Relaxed structures from a DFT study of gaseous SbPhCl2; name: dichloro(phenyl)antimony

They can include metastable forms and fragments. An ion may have rearranged or come apart. Learned potentials proposed many of the starting structures.

The neutral form of SbPhCl2 (6 C, 2 Cl, 5 H and 1 Sb atoms, singlet), relaxed in ωB97X-D3(BJ):
14
pbc="F F F"
Sb 1.73 2.265 -0.564
C -0.065 0.644 1.257
C -0.912 -0.395 1.657
C -1.233 -1.41 0.756
C -0.711 -1.392 -0.543
C 0.133 -0.357 -0.942
C 0.459 0.665 -0.04
H 0.182 1.439 1.97
H -1.321 -0.409 2.671
H -1.894 -2.225 1.065
H -0.965 -2.19 -1.246
H 0.541 -0.341 -1.957
Cl 3.403 0.938 -1.511
Cl 0.654 2.769 -2.574

The cation of SbPhCl2 (6 C, 2 Cl, 5 H and 1 Sb atoms, charge +1, doublet), relaxed in ωB97X-D3(BJ):
14
pbc="F F F"
Sb 0.817 1.778 -2.004
C -0.756 0.912 0.418
C -1.179 0.013 1.395
C -0.802 -1.333 1.317
C 0.002 -1.802 0.271
C 0.44 -0.925 -0.719
C 0.086 0.426 -0.593
H -1.05 1.964 0.472
H -1.807 0.363 2.217
H -1.151 -2.034 2.081
H 0.287 -2.856 0.224
H 1.065 -1.286 -1.54
Cl 1.181 3.731 -0.922
Cl 2.868 1.048 -2.617

The anion of SbPhCl2 (6 C, 2 Cl, 5 H and 1 Sb atoms, charge -1, doublet), relaxed in ωB97X-D3(BJ):
14
pbc="F F F"
Sb 2.466 1.605 -0.532
C 0.312 0.091 1.163
C -0.841 -0.66 1.413
C -1.655 -1.078 0.357
C -1.302 -0.734 -0.95
C -0.149 0.016 -1.199
C 0.681 0.444 -0.147
H 0.938 0.41 2
H -1.101 -0.919 2.444
H -2.558 -1.668 0.552
H -1.929 -1.052 -1.79
H 0.113 0.277 -2.227
Cl 3.058 1.642 2.011
Cl 1.967 1.626 -3.095

The neutral form of SbPhCl (6 C, 1 Cl, 5 H and 1 Sb atoms, doublet), relaxed in ωB97X-D3(BJ):
13
pbc="F F F"
Sb -0.249 2.975 -0.985
C -1.316 0.217 -0.42
C -1.337 -1.118 -0.013
C -0.175 -1.711 0.486
C 1.004 -0.965 0.579
C 1.028 0.369 0.171
C -0.133 0.972 -0.333
H -2.235 0.669 -0.812
H -2.262 -1.697 -0.087
H -0.187 -2.757 0.805
H 1.914 -1.428 0.972
H 1.953 0.946 0.243
Cl 1.995 3.528 -0.607

The cation of SbPhCl (6 C, 1 Cl, 5 H and 1 Sb atoms, charge +1, singlet), relaxed in ωB97X-D3(BJ):
13
pbc="F F F"
Sb 0.796 2.695 -1.216
C -1.16 0.699 -0.356
C -1.66 -0.485 0.174
C -0.769 -1.455 0.647
C 0.621 -1.256 0.597
C 1.133 -0.08 0.07
C 0.243 0.91 -0.412
H -1.859 1.458 -0.728
H -2.738 -0.657 0.221
H -1.162 -2.385 1.067
H 1.296 -2.029 0.972
H 2.213 0.08 0.03
Cl 3.045 2.504 -1.065

The anion of SbPhCl (6 C, 1 Cl, 5 H and 1 Sb atoms, charge -1, singlet), relaxed in ωB97X-D3(BJ):
13
pbc="F F F"
Sb -0.268 3.019 -1.009
C -1.319 0.205 -0.419
C -1.336 -1.128 -0.008
C -0.173 -1.729 0.493
C 0.995 -0.965 0.569
C 1.008 0.371 0.157
C -0.149 0.992 -0.349
H -2.245 0.649 -0.807
H -2.264 -1.706 -0.08
H -0.181 -2.775 0.816
H 1.916 -1.416 0.959
H 1.933 0.951 0.226
Cl 2.082 3.532 -0.548
